Relaxed structures from a DFT study of interstitial H near the interface of Al2O3 on As-terminated In0.5Ga0.5As(001)

They can include metastable forms and reference structures, such as a clean host or a free molecule. Learned potentials proposed many of the starting structures, and made any amorphous part.

A periodic cell (Al116As112Ga48H9In48O162, charge +1), relaxed in HSE06:
495
Lattice="11.849 11.7451 0 -11.849 11.7451 0 -0.5169 -0.4714 31.2563" pbc="T T T"
As 4.156 4.732 0.201
As -10.935 12.471 0.212
As 0.933 12.47 0.222
As -3.904 13.806 0.241
As 7.948 13.805 0.241
As 4.152 16.47 0.201
As -3.731 7.731 0.271
As -3.726 19.475 0.274
As -1.209 4.834 0.393
H 5.255 5.767 0.391
As -1.206 16.574 0.394
H 5.248 17.507 0.394
As 0.661 6.495 0.484
As 0.661 18.237 0.486
As -8.395 9.348 0.629
As 3.463 9.354 0.632
As -2.252 9.685 0.643
As 9.605 9.682 0.648
In -0.053 2.752 1.546
In -6.064 8.715 1.531
In 5.793 8.721 1.536
In -0.046 14.495 1.546
Ga -9.207 11.472 1.593
Ga 2.666 11.481 1.603
Ga -3.333 11.741 1.741
Ga 8.528 11.741 1.745
In -6.127 14.694 1.656
In 5.729 14.696 1.655
Ga 2.622 5.723 1.891
Ga -2.847 5.927 1.869
In -0.149 8.606 1.865
Ga 2.62 17.462 1.893
Ga -2.845 17.669 1.869
In -0.15 20.341 1.878
As -7.755 13.074 2.982
As 4.129 13.066 3.003
As -4.471 4.404 3.112
As -1.768 13.134 3.098
As 10.087 13.134 3.104
As -4.474 16.151 3.111
As 4.184 7.202 3.171
As -4.617 10.169 3.195
As 7.248 10.166 3.199
As 4.181 18.942 3.17
As 1.409 4.116 3.277
As 1.394 10.13 3.288
As 1.412 15.852 3.286
As 1.388 21.873 3.293
As -1.706 7.294 3.504
As -1.705 19.023 3.515
In -0.27 11.611 4.638
In -6.243 11.655 4.591
In 5.666 11.669 4.625
Ga -3.164 14.571 4.572
Ga 8.692 14.572 4.58
In 5.708 5.724 4.678
Ga 2.8 8.64 4.674
In 11.585 11.615 4.654
Ga -9.012 14.472 4.67
Ga 2.861 14.474 4.667
In 5.71 17.468 4.674
Ga 2.793 20.376 4.675
In -0.132 5.644 4.755
Ga -3.212 8.748 4.753
Ga 8.652 8.75 4.763
In -0.136 17.373 4.77
As -4.602 13.117 6.026
As -7.734 10.155 6.135
As 4.143 10.154 6.13
As -10.435 13.031 6.118
As 1.438 13.004 6.102
As 7.324 13.097 6.078
As -1.819 4.236 6.153
As 4.156 4.221 6.15
As -4.571 7.221 6.156
As 1.44 7.184 6.164
As -1.825 10.197 6.187
As 10.041 10.185 6.199
As -1.822 15.952 6.18
As 4.176 15.956 6.161
As 1.44 18.914 6.168
As -4.562 18.961 6.154
Ga -3.3 11.637 7.512
In -0.174 2.774 7.584
Ga -3.181 5.746 7.599
Ga 2.779 5.702 7.608
In -0.221 8.645 7.59
In -6.145 8.697 7.625
In 5.73 8.702 7.632
Ga -9.098 11.586 7.63
Ga 2.808 11.603 7.621
Ga 8.674 11.657 7.612
In -6.118 14.526 7.637
In -0.087 14.53 7.566
In 5.779 14.525 7.632
Ga 2.799 17.45 7.605
Ga -3.173 17.505 7.612
In -0.185 20.404 7.605
As -1.996 13.241 8.91
As 1.465 10.06 9.045
As -4.52 4.288 9.101
As 1.399 4.257 9.069
As -1.803 7.196 9.085
As 4.146 7.175 9.056
As -10.452 10.12 9.102
As -4.54 10.179 9.082
As 7.333 10.173 9.087
As -7.716 13.057 9.102
As 4.174 13.056 9.104
As 10.068 13.084 9.069
As 1.416 16.016 9.09
As -4.571 16.065 9.086
As 4.133 18.93 9.071
As -1.805 18.96 9.088
H -1.483 12.165 9.867
In -0.2 -0.134 10.548
Ga -3.122 2.819 10.53
Ga 2.769 2.806 10.548
In -0.22 5.697 10.544
Ga -3.155 8.701 10.534
Ga 2.826 14.569 10.527
In -0.231 17.462 10.543
Ga 2.762 20.366 10.549
In -6.137 5.749 10.57
In 5.681 5.752 10.594
Ga 2.806 8.581 10.56
Ga 8.691 8.711 10.572
In -6.117 11.613 10.597
In 5.771 11.605 10.608
Ga -3.227 14.644 10.571
In 0.169 11.329 10.858
As 1.372 1.379 11.998
As -4.543 7.24 12.008
As 1.363 7.158 12.011
As -7.677 10.058 11.996
As 4.189 10.056 12
As -4.507 13.141 12.029
As 7.371 13.144 12.024
As 1.36 18.908 12.008
As -4.554 18.973 12.017
As -1.769 4.216 12.053
As 4.118 4.248 12.068
As -1.788 10.155 12.076
As 10.075 10.171 12.051
As 1.449 13.192 12.064
As -1.78 15.974 12.052
As 4.143 16.006 12.067
Ga -9.065 11.595 13.318
Ga -3.194 5.713 13.409
Ga 2.843 11.594 13.364
Ga -3.203 17.467 13.429
Ga 2.671 5.668 13.512
In -0.185 8.623 13.537
Ga 8.761 11.728 13.504
Ga -3.092 11.761 13.521
Ga 2.674 17.425 13.498
In -0.19 20.403 13.503
In -0.17 2.792 13.608
In 5.754 8.645 13.608
In -6.103 8.652 13.589
In -6.069 14.59 13.568
In -0.201 14.56 13.632
In 5.807 14.587 13.552
As -10.432 10.246 14.821
As 1.421 10.247 14.822
As -7.712 12.998 14.804
As 4.172 13.011 14.829
As -1.884 7.136 14.888
As 4.008 7.133 14.942
As -4.446 10.272 14.892
As 7.403 10.271 14.905
As -1.874 18.898 14.876
As 4.012 18.882 14.936
As -4.538 4.422 15.057
As 1.385 15.999 15.147
As -4.547 16.164 15.063
As -1.717 1.345 15.153
As 1.381 4.242 15.152
As -1.721 13.097 15.172
Ga -3.073 8.784 16.318
Ga 8.781 8.781 16.32
Ga -9.003 8.874 16.287
Ga 2.847 8.869 16.295
In 5.642 11.549 16.404
In -6.224 11.554 16.38
Ga -9.067 14.272 16.432
Ga 2.781 14.282 16.432
Ga -3.144 2.943 16.477
In -0.321 5.787 16.497
Ga -3.157 14.698 16.495
In -0.324 17.546 16.49
In 5.505 5.728 16.579
In -11.934 11.518 16.616
In -0.08 11.516 16.623
In 5.513 17.476 16.568
As -5.274 7.981 17.51
As 0.737 7.991 17.499
As 6.573 7.977 17.515
As 0.74 19.74 17.5
H -3.418 12.084 17.739
H 8.444 12.092 17.746
As -9.72 12.311 17.785
As 2.131 12.317 17.782
As -4.532 13.114 17.775
As 7.329 13.121 17.778
As -7.274 15.267 17.76
As 4.576 15.275 17.757
As -1.209 9.474 17.916
As -7.164 9.601 17.862
As 4.684 9.595 17.872
As -1.207 21.22 17.92
As -1.855 4.513 18.254
As -1.854 16.264 18.252
H 1.056 7.701 18.95
H 1.06 19.442 18.95
Al 3.016 3.957 19.448
Al 3.018 15.704 19.447
O -2.241 11.517 19.741
O 9.608 11.516 19.744
O 1.416 4.669 19.758
O -4.966 5.912 19.827
O 1.416 16.414 19.756
O -4.966 17.655 19.829
Al -0.157 3.753 19.871
Al -4.929 7.855 19.908
Al 6.919 7.855 19.911
Al -0.156 15.498 19.869
O 0.001 1.967 19.964
Al -3.212 5.723 19.978
O 0.001 13.712 19.962
Al -3.212 17.468 19.979
Al -10.277 12.801 20.078
Al 1.573 12.802 20.078
O -4.901 9.628 20.186
O 6.947 9.627 20.189
Al -4.38 13.496 20.205
Al 7.471 13.497 20.207
O -7.315 12.103 20.314
O 4.532 12.102 20.313
O -3.07 7.497 20.398
O -3.072 19.241 20.4
Al -1.442 1.06 20.505
O -2.71 2.345 20.525
Al -3.509 10.681 20.516
Al 8.338 10.681 20.518
Al -1.443 12.806 20.503
O -2.711 14.09 20.523
O 3.829 5.171 20.564
Al -6.211 10.832 20.632
Al 5.637 10.831 20.632
O -9.093 14.243 20.643
O 2.757 14.243 20.641
O 3.829 16.917 20.564
O -5.751 14.543 20.713
O 6.097 14.543 20.713
Al -7.346 13.711 20.768
Al 4.503 13.709 20.77
Al -6.368 5.759 20.878
Al 5.48 5.758 20.88
Al 2.14 5.845 21.048
O -4.714 11.918 20.957
O 7.133 11.919 20.957
Al 2.14 17.591 21.047
O -6.392 7.525 21.087
O 5.457 7.524 21.09
O -10.719 11.627 21.277
O 1.132 11.627 21.275
O 2.64 7.526 21.408
O 2.64 19.271 21.407
O -0.694 3.872 21.595
O -3.101 4.967 21.604
O 0.4 6.39 21.603
O -0.694 15.617 21.593
O -3.1 16.712 21.604
O 0.4 18.135 21.602
Al -2.007 8.255 21.663
Al -2.008 20 21.663
O -0.306 8.89 21.845
O -0.307 20.635 21.846
O -2.709 9.884 21.876
O 9.138 9.884 21.878
Al -2.506 3.333 22.018
Al -7.703 8.328 22.01
Al 4.146 8.327 22.011
O -7.108 10.044 22.017
O 4.74 10.044 22.018
Al -2.506 15.077 22.017
O -1.346 0.752 22.282
O -1.345 12.497 22.28
O -5.602 5.135 22.403
Al 1.087 7.856 22.387
Al -11.203 10.404 22.365
Al 0.647 10.404 22.364
O -5.601 16.879 22.405
Al 1.086 19.602 22.386
O 1.998 4.768 22.504
O -7.432 14.405 22.5
O 4.417 14.404 22.501
Al -5.666 15.079 22.463
Al 6.183 15.08 22.462
O 1.998 16.513 22.503
Al 0.2 4.991 22.634
O -4.049 14.303 22.644
O 7.799 14.303 22.643
Al 0.199 16.736 22.633
Al 2.723 3.207 22.752
Al 2.723 14.953 22.752
Al -3.92 5.899 22.922
Al -3.92 17.644 22.922
O -2.576 7.175 22.985
O -9.918 9.402 23.026
O 1.931 9.402 23.027
O -2.576 18.919 22.986
Al -2.113 10.857 23.223
Al 9.735 10.856 23.225
Al -0.428 1.854 23.331
O 1.248 2.432 23.306
Al -0.427 13.599 23.33
O 1.249 14.177 23.304
Al -7.052 10.982 23.582
Al 4.797 10.982 23.583
O -1.74 3.008 23.673
O -7.742 7.728 23.714
O 4.106 7.728 23.716
O -1.739 14.753 23.672
O -0.439 10.735 23.817
O -5.951 12.497 23.75
O 5.897 12.497 23.751
O -0.44 22.479 23.819
O -3.376 11.773 24.016
O 8.473 11.773 24.017
Al -4.372 13.233 24.015
Al 7.477 13.233 24.015
O 1.241 7.301 24.085
O -8.304 12.263 24.117
O 3.545 12.262 24.118
O 1.242 19.045 24.084
O -4.76 7.048 24.238
O -4.76 18.792 24.239
O -0.395 5.174 24.321
O -5.726 14.902 24.312
O 6.123 14.902 24.311
O -0.395 16.919 24.32
O -3.527 4.859 24.384
O -5.717 10.012 24.371
O 6.131 10.012 24.373
Al -7.206 13.688 24.436
Al 4.643 13.688 24.436
O -3.526 16.604 24.384
O -2.803 9.443 24.518
O 9.046 9.443 24.519
O 3.23 3.299 24.613
Al -3.044 7.721 24.621
Al -9.266 8.573 24.553
Al 2.582 8.573 24.555
O 3.23 15.044 24.613
Al -3.044 19.466 24.622
Al -6.458 7.185 24.782
Al 5.391 7.184 24.783
O -8.082 9.971 24.847
O 3.767 9.971 24.848
Al -1.883 4.295 24.898
Al -1.882 16.039 24.897
O -0.02 1.401 25.004
Al -4.138 10.453 24.956
Al 7.711 10.453 24.957
O -0.018 13.146 25.003
Al -5.168 4.641 25.097
Al -5.168 16.386 25.097
Al 1.534 2.388 25.206
Al 1.535 14.133 25.206
O 5.11 5.48 25.259
Al 0.824 6.093 25.321
O 5.111 17.225 25.258
Al 0.825 17.837 25.32
Al -11.972 11.464 25.395
Al -0.123 11.464 25.395
Al -8.822 11.45 25.668
Al 3.027 11.45 25.669
Al 3.599 4.613 25.805
O -3.946 13.415 25.806
O 7.903 13.416 25.806
Al 3.6 16.358 25.805
O 2.48 5.902 25.94
O -10.488 10.743 25.932
O 1.361 10.743 25.935
O 2.48 17.647 25.94
O -2.267 6.986 25.954
Al -6.529 9.845 25.989
Al 5.321 9.845 25.99
O -2.269 18.731 25.955
O 0.996 3.681 26.236
O 0.996 15.425 26.236
O -6.521 8.088 26.314
O 5.329 8.088 26.314
O 2.23 8.437 26.309
O -9.383 13.047 26.278
O 2.467 13.047 26.278
O -6.903 13.721 26.258
O 4.946 13.722 26.258
O 2.23 20.182 26.308
O -1.983 3.455 26.445
O -1.982 15.2 26.445
O -1.515 11.795 26.482
O 10.333 11.794 26.483
Al -2.32 1.67 26.6
O -4.737 10.247 26.591
O 7.112 10.247 26.592
Al -2.32 13.414 26.601
O -5.029 15.849 26.745
O 6.82 15.849 26.745
Al -5.289 14.087 26.753
Al 6.561 14.087 26.754
O 0.306 6.705 26.912
O -7.429 11.11 26.872
O 4.421 11.11 26.873
O 0.306 18.45 26.91
Al -1.253 7.551 27.24
Al -1.252 19.295 27.24
O -0.697 9.249 27.264
Al 1.142 9.553 27.336
O -0.698 20.994 27.263
Al 1.142 21.298 27.334
O 3.516 3.854 27.447
O 3.516 15.599 27.447
Al 2.158 6.987 27.467
Al -8.344 13.78 27.529
Al 3.506 13.78 27.53
Al 2.157 18.732 27.466
Al 1.116 3.653 27.972
Al -6.636 7.616 28.047
Al 5.214 7.616 28.048
Al -1.214 10.824 27.985
Al 10.635 10.824 27.985
Al 1.116 15.398 27.972
O 3.84 6.527 28.247
O 3.839 18.272 28.247
Al -2.151 3.709 28.3
Al -5.088 4.846 28.343
Al -4.154 10.018 28.253
Al 7.695 10.018 28.254
Al -2.151 15.454 28.3
Al -5.088 16.591 28.344
O -2.469 1.935 28.368
O -5.256 6.58 28.428
O 6.593 6.579 28.43
O -3.447 8.465 28.387
O 8.401 8.465 28.39
O -11.374 11.121 28.37
O 0.474 11.121 28.375
O -2.469 13.679 28.369
O -4.944 13.773 28.418
O 6.905 13.773 28.418
O 1.861 2.126 28.613
O 1.79 8.448 28.65
Al -7.09 11.219 28.635
Al 4.76 11.22 28.635
O 1.861 13.871 28.613
O 1.789 20.193 28.647
O -0.488 4.102 28.672
O 1.693 5.283 28.701
O -2.794 11.116 28.708
O 9.055 11.115 28.709
O -0.488 15.847 28.673
O 1.693 17.028 28.701
O -3.381 4.912 28.752
O -1.505 6.756 28.826
O -7.134 9.157 28.779
O 4.715 9.157 28.779
O -3.381 16.657 28.753
O -1.503 18.5 28.827
O -7.389 13.081 28.892
O 4.461 13.082 28.892
Al 3.619 4.89 28.965
O -5.295 11.176 29.002
O 6.554 11.176 29.003
Al 3.619 16.635 28.966
Al -3.406 6.856 29.093
Al -3.405 18.601 29.095
O -8.86 11.039 29.183
O 2.989 11.04 29.182
Al -3.849 12.55 29.191
Al 8.001 12.55 29.192
O -6.419 15.84 29.211
O 5.43 15.841 29.212
Al -0.077 5.733 29.324
Al -10.289 12.199 29.34
Al 1.562 12.2 29.341
Al -0.076 17.477 29.326
Al -8.779 9.277 29.575
Al 3.071 9.278 29.576
Al -6.175 14.098 29.684
Al 5.675 14.098 29.685
H -2.373 9.437 30.467
H -2.354 21.17 30.472

A periodic cell (Al116As112Ga48H9In48O162, net moment 1 μB), relaxed in HSE06:
495
Lattice="11.849 11.7451 0 -11.849 11.7451 0 -0.5169 -0.4714 31.2563" pbc="T T T"
As 4.16 4.715 0.194
As -10.908 12.464 0.221
As 0.936 12.463 0.221
As -3.899 13.798 0.239
As 7.965 13.801 0.233
As 4.159 16.467 0.196
As -3.727 7.718 0.264
As -3.717 19.471 0.272
As -1.197 4.793 0.362
H 5.258 5.75 0.386
As -1.196 16.567 0.394
H 5.259 17.501 0.388
As 0.663 6.47 0.473
As 0.668 18.235 0.486
As -8.393 9.341 0.625
As 3.472 9.333 0.624
As -2.242 9.669 0.641
As 9.614 9.68 0.643
In -6.064 8.71 1.53
In 5.801 8.71 1.539
In -0.04 2.736 1.556
Ga -9.182 11.466 1.607
Ga 2.668 11.457 1.596
In -0.036 14.489 1.555
In 5.744 14.679 1.64
Ga -3.319 11.728 1.745
Ga 8.539 11.737 1.749
In -6.115 14.685 1.664
Ga -2.842 5.881 1.832
Ga 2.629 5.707 1.887
In -0.143 8.579 1.864
Ga 2.628 17.459 1.893
Ga -2.835 17.663 1.869
In -0.14 20.344 1.877
As 4.152 13.046 2.97
As -7.721 13.055 3.003
As -4.47 4.391 3.106
As -1.755 13.122 3.103
As 10.095 13.127 3.112
As -4.461 16.141 3.114
As 4.195 7.184 3.167
As -4.609 10.153 3.189
As 7.256 10.161 3.197
As 4.189 18.935 3.173
As 1.427 4.099 3.281
As 1.401 10.108 3.281
As 1.427 15.85 3.285
As 1.4 21.87 3.299
As -1.7 7.231 3.467
As -1.696 19.027 3.508
In -0.252 11.596 4.647
In -6.188 11.657 4.63
In 5.667 11.659 4.626
Ga 2.898 14.453 4.633
Ga -3.148 14.56 4.586
Ga 8.693 14.566 4.587
In 5.721 5.714 4.683
Ga 2.811 8.624 4.673
Ga -3.206 8.679 4.704
In 11.596 11.61 4.665
Ga -8.989 14.461 4.68
In 5.712 17.454 4.681
Ga 2.807 20.375 4.682
In -0.119 5.624 4.761
Ga 8.659 8.746 4.766
In -0.125 17.378 4.766
As -1.803 10.092 6.111
As 4.144 10.146 6.129
As -7.717 10.156 6.141
As -10.424 13.028 6.126
As 1.489 13.004 6.051
As -4.528 13.091 6.081
As 7.319 13.094 6.082
As -1.816 4.229 6.16
As 4.189 4.197 6.163
As -4.57 7.206 6.155
As 1.457 7.16 6.162
As 10.045 10.183 6.205
As 4.173 15.947 6.158
As -1.823 15.975 6.171
As 1.449 18.916 6.172
As -4.556 18.96 6.157
Ga -3.187 11.535 7.495
In -0.064 14.534 7.478
In -0.168 2.772 7.594
Ga -3.173 5.748 7.611
Ga 2.802 5.688 7.61
In -0.176 8.645 7.601
In -6.129 8.698 7.636
In 5.728 8.695 7.635
Ga -9.083 11.585 7.64
Ga 2.781 11.574 7.627
Ga 8.671 11.655 7.617
In 5.767 14.516 7.642
Ga 2.794 17.442 7.617
Ga -3.173 17.509 7.631
In -0.179 20.404 7.613
In -6.073 14.512 7.662
As -1.439 12.715 8.701
As -4.523 4.284 9.103
As 1.404 4.259 9.075
As -1.8 7.21 9.088
As 4.139 7.181 9.063
As -10.444 10.121 9.109
As 1.456 10.066 9.091
As -4.519 10.178 9.088
As 7.325 10.176 9.093
As -7.705 13.062 9.112
As 4.148 13.053 9.104
As 10.067 13.083 9.075
As 1.394 16.003 9.079
As -4.569 16.086 9.116
As 4.136 18.929 9.072
As -1.805 18.97 9.1
H -2.319 13.788 9.73
Ga -3.127 2.819 10.537
In -0.222 5.707 10.545
Ga 2.776 14.547 10.544
In -0.198 -0.132 10.553
Ga 2.775 2.813 10.558
In 5.673 5.768 10.599
Ga 2.793 8.595 10.556
Ga -3.156 8.709 10.564
Ga 8.684 8.72 10.583
In -0.112 11.515 10.575
In -6.09 11.631 10.603
In 5.749 11.61 10.608
In -0.237 17.46 10.55
In 5.701 17.482 10.575
Ga 2.773 20.369 10.559
Ga -3.267 14.767 10.738
As 1.375 1.381 12.003
As -4.553 7.227 12.012
As 1.357 7.168 12.017
As 7.283 7.247 12.034
As -7.662 10.068 11.998
As 4.172 10.065 12.009
As 1.362 13.137 12.002
As 7.361 13.143 12.028
As 1.361 18.912 12.013
As -1.77 4.219 12.056
As 4.114 4.263 12.083
As -1.79 10.185 12.057
As 10.074 10.178 12.06
As -4.538 13.165 12.089
As 4.121 15.997 12.063
As -1.774 16.068 12.16
Ga -9.06 11.597 13.323
Ga 2.779 11.605 13.325
Ga -3.198 5.716 13.416
Ga 2.659 5.685 13.519
In -0.199 8.665 13.505
Ga 8.754 11.734 13.51
Ga -3.101 11.752 13.519
Ga 2.671 17.424 13.505
Ga -3.213 17.537 13.492
In -0.189 20.408 13.51
In -0.17 2.798 13.61
In -6.101 8.649 13.594
In 5.74 8.668 13.617
In -6.098 14.604 13.608
In -0.181 14.552 13.624
In 5.789 14.588 13.551
As -10.429 10.249 14.83
As 1.412 10.252 14.829
As -7.736 13.004 14.83
As 4.134 13.012 14.804
As -1.882 7.155 14.875
As -4.453 10.272 14.904
As 7.398 10.285 14.923
As 4.009 18.884 14.945
As -1.881 18.954 14.93
As 4.002 7.144 14.959
As -4.545 4.419 15.057
As -4.556 16.183 15.086
As -1.715 1.349 15.158
As 1.374 4.25 15.161
As -1.724 13.102 15.168
As 1.382 16.002 15.157
Ga -3.074 8.784 16.32
Ga -9.006 8.872 16.302
Ga 2.836 8.88 16.307
Ga 8.781 8.827 16.372
In -6.231 11.553 16.382
In 5.612 11.565 16.386
Ga -9.088 14.28 16.45
Ga 2.779 14.285 16.432
Ga -3.149 2.943 16.474
In -0.334 5.802 16.488
Ga -3.155 14.7 16.489
In -0.325 17.555 16.496
In 5.5 5.74 16.596
In -11.93 11.525 16.624
In -0.09 11.522 16.623
In 5.511 17.474 16.573
As -5.278 7.98 17.517
As 0.727 7.996 17.509
As 6.562 7.996 17.527
As 0.738 19.748 17.519
H -3.423 12.085 17.732
H 8.419 12.085 17.737
As -9.723 12.318 17.805
As 2.123 12.326 17.789
As -4.534 13.118 17.768
As 7.314 13.124 17.769
As -7.282 15.267 17.774
As 4.574 15.269 17.767
As -1.216 9.479 17.925
As -7.163 9.602 17.878
As 4.677 9.618 17.886
As -1.192 21.248 17.968
As -1.861 4.519 18.253
As -1.857 16.267 18.256
H 1.043 7.698 18.959
H 1.07 19.448 18.966
Al 3.012 15.706 19.448
Al 3.007 3.961 19.452
O -2.251 11.521 19.743
O 9.587 11.525 19.746
O 1.408 4.671 19.762
O -4.969 5.909 19.831
O 1.411 16.416 19.758
O -4.97 17.655 19.832
Al -0.167 3.756 19.87
Al -4.933 7.853 19.91
Al 6.912 7.855 19.916
Al -0.162 15.5 19.87
O -0.008 1.969 19.971
Al -3.215 5.721 19.979
O -0.003 13.713 19.97
Al -3.215 17.468 19.98
Al -10.286 12.804 20.092
Al 1.57 12.803 20.084
O -4.905 9.625 20.192
O 6.939 9.624 20.202
Al -4.38 13.495 20.194
Al 7.465 13.497 20.194
O -7.326 12.11 20.315
O 4.511 12.109 20.321
O -3.075 7.495 20.401
O -3.077 19.242 20.404
Al -1.454 1.063 20.506
O -2.718 2.348 20.526
Al -3.518 10.682 20.516
Al 8.323 10.684 20.524
Al -1.447 12.806 20.504
O -2.714 14.091 20.524
O 3.823 5.173 20.57
Al -6.224 10.83 20.615
Al 5.615 10.829 20.615
O 3.825 16.919 20.567
O -9.103 14.252 20.671
O 2.748 14.253 20.664
O -5.743 14.548 20.71
O 6.099 14.547 20.712
Al -7.342 13.722 20.756
Al 4.503 13.719 20.764
Al -6.371 5.757 20.88
Al 5.477 5.756 20.882
O -4.726 11.92 20.947
O 7.113 11.922 20.947
Al 2.135 17.593 21.048
Al 2.133 5.847 21.052
O -6.394 7.522 21.091
O 5.451 7.521 21.095
O -10.725 11.631 21.291
O 1.128 11.627 21.281
O 2.633 7.527 21.411
O 2.636 19.273 21.407
O -0.7 3.872 21.597
O -3.104 4.967 21.606
O 0.394 6.39 21.608
O -0.698 15.618 21.595
O -3.102 16.712 21.606
O 0.397 18.137 21.603
Al -2.012 8.257 21.662
Al -2.013 20.004 21.663
O -0.311 8.89 21.85
O -2.713 9.887 21.876
O 9.134 9.889 21.879
O -0.312 20.636 21.851
Al -2.511 3.332 22.02
Al -7.706 8.328 22.008
Al 4.14 8.327 22.012
O -7.115 10.046 22.01
O 4.729 10.044 22.014
Al -2.508 15.077 22.018
O -1.353 0.751 22.283
O -1.349 12.495 22.281
O -5.604 5.134 22.407
Al 1.08 7.854 22.394
Al -11.208 10.404 22.372
Al 0.644 10.403 22.368
O -5.602 16.878 22.407
Al 1.083 19.602 22.387
O 1.995 4.767 22.505
O -7.424 14.406 22.496
O 4.42 14.405 22.501
Al -5.662 15.078 22.46
Al 6.183 15.079 22.463
O 1.995 16.514 22.503
Al 0.197 4.988 22.636
O -4.047 14.302 22.647
O 7.798 14.303 22.649
Al 0.198 16.736 22.633
Al 2.719 3.196 22.718
Al 2.718 14.945 22.728
Al -3.922 5.9 22.922
Al -3.92 17.645 22.922
O -2.579 7.176 22.985
O -9.922 9.402 23.029
O 1.925 9.399 23.033
O -2.578 18.921 22.986
Al -2.115 10.86 23.221
Al 9.732 10.861 23.225
Al -0.429 1.855 23.328
O 1.247 2.431 23.295
Al -0.428 13.598 23.329
O 1.246 14.176 23.299
Al -7.053 10.983 23.575
Al 4.794 10.982 23.578
O -1.742 3.006 23.674
O -7.745 7.728 23.713
O 4.103 7.726 23.716
O -1.739 14.751 23.673
O -0.442 10.735 23.819
O -5.952 12.495 23.753
O 5.894 12.495 23.755
O -0.444 22.481 23.822
O -3.379 11.773 24.015
O 8.467 11.773 24.017
Al -4.374 13.234 24.017
Al 7.472 13.234 24.018
O 1.238 7.295 24.091
O -8.306 12.263 24.111
O 3.541 12.262 24.114
O 1.24 19.045 24.084
O -4.762 7.048 24.24
O -4.761 18.791 24.24
O -0.399 5.172 24.321
O -5.723 14.899 24.312
O 6.122 14.901 24.313
O -0.397 16.919 24.32
O -3.528 4.859 24.383
O -5.72 10.008 24.365
O 6.127 10.008 24.368
Al -7.208 13.69 24.429
Al 4.638 13.689 24.433
O -3.525 16.604 24.384
O -2.805 9.443 24.517
O 9.043 9.443 24.519
O 3.23 3.296 24.603
Al -3.045 7.721 24.622
Al -9.268 8.572 24.553
Al 2.58 8.569 24.557
O 3.226 15.042 24.608
Al -3.046 19.466 24.623
Al -6.461 7.184 24.78
Al 5.388 7.181 24.781
O -8.083 9.972 24.843
O 3.764 9.97 24.846
Al -1.886 4.293 24.899
Al -1.882 16.038 24.898
O -0.013 1.405 25
Al -4.142 10.452 24.95
Al 7.706 10.451 24.953
O -0.015 13.145 25
Al -5.171 4.642 25.095
Al -5.167 16.385 25.095
Al 1.542 2.394 25.192
Al 1.539 14.135 25.199
O 5.11 5.476 25.256
Al 0.827 6.079 25.325
O 5.107 17.224 25.256
Al 0.824 17.837 25.319
Al -11.97 11.47 25.396
Al -0.122 11.465 25.395
Al -8.822 11.452 25.663
Al 3.026 11.45 25.667
Al 3.598 4.609 25.798
O -3.946 13.414 25.808
O 7.901 13.416 25.808
Al 3.596 16.356 25.801
O 2.487 5.905 25.939
O -10.487 10.744 25.932
O 1.361 10.742 25.934
O 2.479 17.647 25.937
O -2.266 6.986 25.951
Al -6.531 9.846 25.983
Al 5.317 9.843 25.987
O -2.27 18.732 25.955
O 1.006 3.693 26.22
O 0.997 15.426 26.232
O -6.523 8.089 26.31
O 5.327 8.086 26.311
O 2.231 8.437 26.312
O -9.382 13.05 26.271
O 2.466 13.047 26.276
O -6.904 13.723 26.254
O 4.943 13.724 26.257
O 2.231 20.182 26.307
O -1.984 3.455 26.446
O -1.982 15.198 26.446
O -1.514 11.796 26.483
O 10.335 11.8 26.481
Al -2.323 1.672 26.602
O -4.74 10.247 26.586
O 7.108 10.244 26.589
Al -2.321 13.414 26.603
O -5.026 15.848 26.743
O 6.819 15.85 26.742
Al -5.29 14.087 26.752
Al 6.557 14.089 26.752
O 0.308 6.701 26.913
O -7.429 11.112 26.867
O 4.421 11.111 26.869
O 0.305 18.453 26.906
Al -1.252 7.55 27.238
Al -1.253 19.296 27.24
O -0.696 9.248 27.263
Al 1.144 9.553 27.337
O -0.698 20.995 27.262
Al 1.143 21.299 27.333
O 3.514 3.853 27.443
O 3.511 15.599 27.445
Al 2.162 6.986 27.468
Al -8.342 13.778 27.525
Al 3.504 13.78 27.529
Al 2.155 18.731 27.466
Al 1.126 3.657 27.959
Al -6.638 7.617 28.044
Al 5.217 7.616 28.045
Al -1.213 10.823 27.984
Al 10.635 10.825 27.981
Al 1.12 15.399 27.968
O 3.844 6.527 28.248
Al -4.154 10.017 28.247
O 3.839 18.272 28.244
Al -2.147 3.709 28.307
Al -5.087 4.849 28.339
Al 7.695 10.017 28.25
Al -2.148 15.452 28.303
Al -5.084 16.591 28.341
O -2.467 1.935 28.37
O -5.257 6.582 28.423
O 6.598 6.579 28.426
O -3.445 8.465 28.376
O 8.404 8.465 28.385
O -11.375 11.123 28.369
O 0.475 11.121 28.373
O -2.468 13.678 28.37
O -4.944 13.77 28.416
O 6.906 13.772 28.415
O 1.861 2.126 28.604
O 1.791 8.447 28.65
Al -7.09 11.218 28.63
Al 4.761 11.22 28.632
O 1.861 13.871 28.611
O 1.788 20.193 28.646
O -0.479 4.105 28.653
O -3.38 4.915 28.747
O 1.7 5.285 28.692
O -2.795 11.114 28.704
O 9.054 11.115 28.702
O -0.485 15.845 28.669
O 1.692 17.032 28.696
O -1.503 6.756 28.824
O -7.136 9.158 28.773
O 4.718 9.158 28.772
O -3.378 16.656 28.753
O -1.501 18.5 28.826
O -7.388 13.081 28.889
O 4.462 13.082 28.891
Al 3.625 4.888 28.964
O -5.296 11.173 28.997
O 6.555 11.176 28.999
Al 3.621 16.635 28.965
Al -3.404 6.859 29.091
Al -3.402 18.602 29.096
O -8.861 11.039 29.176
O 2.991 11.037 29.179
Al -3.85 12.548 29.192
Al 8.002 12.55 29.19
O -6.416 15.839 29.204
O 5.432 15.841 29.204
Al -0.071 5.732 29.313
Al -10.287 12.2 29.339
Al 1.564 12.198 29.344
Al -0.076 17.474 29.33
Al -8.78 9.278 29.573
Al 3.076 9.276 29.574
Al -6.174 14.097 29.686
Al 5.677 14.1 29.684
H -2.359 9.419 30.465
H -2.349 21.169 30.467
